Relaxed surfaces of ScSnIr6 (Fm-3m)

Miller indices refer to the conventional cell with roughly a = 7.8 Å. A slab's termination, or an adsorbate's site, needn't be the most stable one. Unless it was free, the lattice is the bulk crystal's, which may come from another functional.

A (111) slab (18 Ir, 3 Sc and 3 Sn atoms), relaxed in r2SCAN with the first 8 atoms held:
24
Lattice="5.5654 0 0 -2.7827 4.8198 0 0 0 26.2604" pbc="T T F"
Ir 0 1.607 11.994
Sn 2.783 1.607 11.994
Ir -1.391 4.017 11.994
Ir 1.391 4.017 11.994
Ir 1.391 0.803 14.266
Ir 4.174 0.803 14.266
Sc 0 3.213 14.266
Ir 2.783 3.213 14.266
Sn 0 3.213 7.3
Ir 1.385 0.8 7.574
Ir 4.18 0.8 7.574
Ir 2.783 3.22 7.574
Ir -1.369 2.423 9.727
Ir 1.369 2.423 9.727
Ir 0 4.794 9.727
Sc 0 0 9.754
Sn 0 0 16.455
Ir 2.783 0.033 16.559
Ir 1.42 2.394 16.559
Ir 4.146 2.394 16.559
Ir 0 1.588 18.698
Ir -1.408 4.026 18.698
Ir 1.408 4.026 18.698
Sc 2.783 1.607 18.934

A (110) slab (24 Ir, 4 Sc and 4 Sn atoms), relaxed in r2SCAN:
32
Lattice="5.5654 0 0 0 7.8707 0 0 0 26.0309" pbc="T T F"
Ir 1.359 1.967 7.742
Ir 4.206 1.967 7.742
Sn 0 4.16 8.678
Sc 0 7.781 8.809
Ir 2.783 0.05 8.971
Ir 2.783 3.875 8.965
Ir 1.432 5.886 10.15
Ir 4.134 5.886 10.15
Ir 1.352 1.952 10.301
Ir 4.213 1.952 10.301
Ir 0 3.924 11.575
Ir 0 7.852 11.597
Sc 2.783 3.924 11.667
Sn 2.783 7.863 11.692
Ir 1.393 1.964 13.049
Ir 4.173 1.964 13.049
Ir 1.39 5.899 12.982
Ir 4.175 5.899 12.982
Sn 0 3.928 14.339
Ir 2.783 3.917 14.434
Sc 0 7.859 14.364
Ir 2.783 7.859 14.456
Ir 1.431 5.887 15.73
Ir 4.135 5.887 15.73
Ir 1.351 1.951 15.881
Ir 4.214 1.951 15.881
Ir 0 3.985 17.059
Ir 0 7.81 17.066
Sc 2.783 3.846 17.221
Sn 2.783 0.225 17.353
Ir 1.423 5.902 18.289
Ir 4.142 5.902 18.289

A (331) slab (36 Ir, 6 Sc and 6 Sn atoms), relaxed in r2SCAN with the first 16 atoms held:
48
Lattice="5.5654 0 0 2.7827 12.1296 0 0 0 24.8312" pbc="T T F"
Sn 2.783 0.638 11.061
Ir 5.565 0.638 11.061
Ir 4.174 6.703 11.061
Ir 6.957 6.703 11.061
Ir 1.391 2.873 11.964
Ir 4.174 2.873 11.964
Ir 2.783 8.938 11.964
Sc 5.565 8.938 11.964
Ir 2.783 5.107 12.867
Sn 5.565 5.107 12.867
Ir 4.174 11.172 12.867
Ir 6.957 11.172 12.867
Ir 2.783 1.277 13.77
Sc 5.565 1.277 13.77
Ir 4.174 7.342 13.77
Ir 6.957 7.342 13.77
Sn 5.565 3.771 7.396
Ir 2.783 3.873 7.604
Ir 4.15 9.972 7.694
Ir 6.981 9.972 7.694
Sc 5.565 0.115 8.304
Ir 4.202 5.955 8.458
Ir 6.929 5.955 8.458
Ir 5.565 12.107 8.461
Ir 5.565 8.219 9.143
Ir 1.418 2.228 9.207
Ir 4.147 2.228 9.207
Sn 2.783 8.153 9.165
Ir 5.565 4.415 10.194
Sc 2.783 4.457 10.219
Ir 4.141 10.554 10.19
Ir 6.99 10.554 10.19
Ir 1.41 3.501 14.623
Ir 4.155 3.501 14.623
Sn 2.783 9.608 14.556
Ir 5.565 9.6 14.692
Sc 2.783 5.76 15.539
Ir 4.153 11.845 15.627
Ir 6.978 11.845 15.627
Ir 5.565 5.912 15.836
Ir 5.565 1.951 16.38
Ir 4.139 8.043 16.399
Ir 6.991 8.043 16.399
Sn 2.783 1.741 16.652
Ir 1.424 4.095 17.125
Ir 4.141 4.095 17.125
Ir 2.783 10.163 17.168
Sc 5.565 10.203 17.339

A (211) slab (42 Ir, 7 Sc and 7 Sn atoms), relaxed in r2SCAN with the first 24 atoms held:
56
Lattice="5.5654 0 0 0 13.6325 0 0 0 25.3429" pbc="T T F"
Sc 0 0 10.663
Ir 2.783 0 10.663
Sn 0 6.816 10.663
Ir 2.783 6.816 10.663
Ir 1.391 4.544 11.467
Ir 4.174 4.544 11.467
Ir 1.391 11.36 11.467
Ir 4.174 11.36 11.467
Ir 0 2.272 12.27
Sn 2.783 2.272 12.27
Ir 0 9.088 12.27
Sc 2.783 9.088 12.27
Ir 1.391 0 13.073
Ir 4.174 0 13.073
Ir 1.391 6.816 13.073
Ir 4.174 6.816 13.073
Sc 0 4.544 13.876
Ir 2.783 4.544 13.876
Sn 0 11.36 13.876
Ir 2.783 11.36 13.876
Ir 1.391 2.272 14.68
Ir 4.174 2.272 14.68
Ir 1.391 9.088 14.68
Ir 4.174 9.088 14.68
Sn 0 2.406 7.387
Sc 0 9.254 7.499
Ir 2.783 2.077 7.636
Ir 2.783 8.873 7.695
Ir 1.303 0.056 8.338
Ir 4.263 0.056 8.338
Ir 1.307 6.87 8.319
Ir 4.258 6.87 8.319
Sn 2.783 11.419 8.758
Sc 2.783 4.545 8.966
Ir 0 4.61 9.015
Ir 0 11.442 9.084
Ir 1.363 2.311 9.864
Ir 4.202 2.311 9.864
Ir 1.354 9.132 9.869
Ir 4.211 9.132 9.869
Ir 0 0.047 15.43
Sc 2.783 0.007 15.397
Sn 2.783 6.769 15.384
Ir 0 6.871 15.472
Ir 1.409 4.531 16.297
Ir 4.156 4.531 16.297
Ir 1.438 11.368 16.333
Ir 4.127 11.368 16.333
Ir 2.783 2.19 16.987
Ir 2.783 9.078 16.957
Sn 0 2.399 17.236
Sc 0 9.203 17.173
Ir 1.355 13.579 17.646
Ir 4.211 13.579 17.646
Ir 1.378 6.902 17.679
Ir 4.188 6.902 17.679
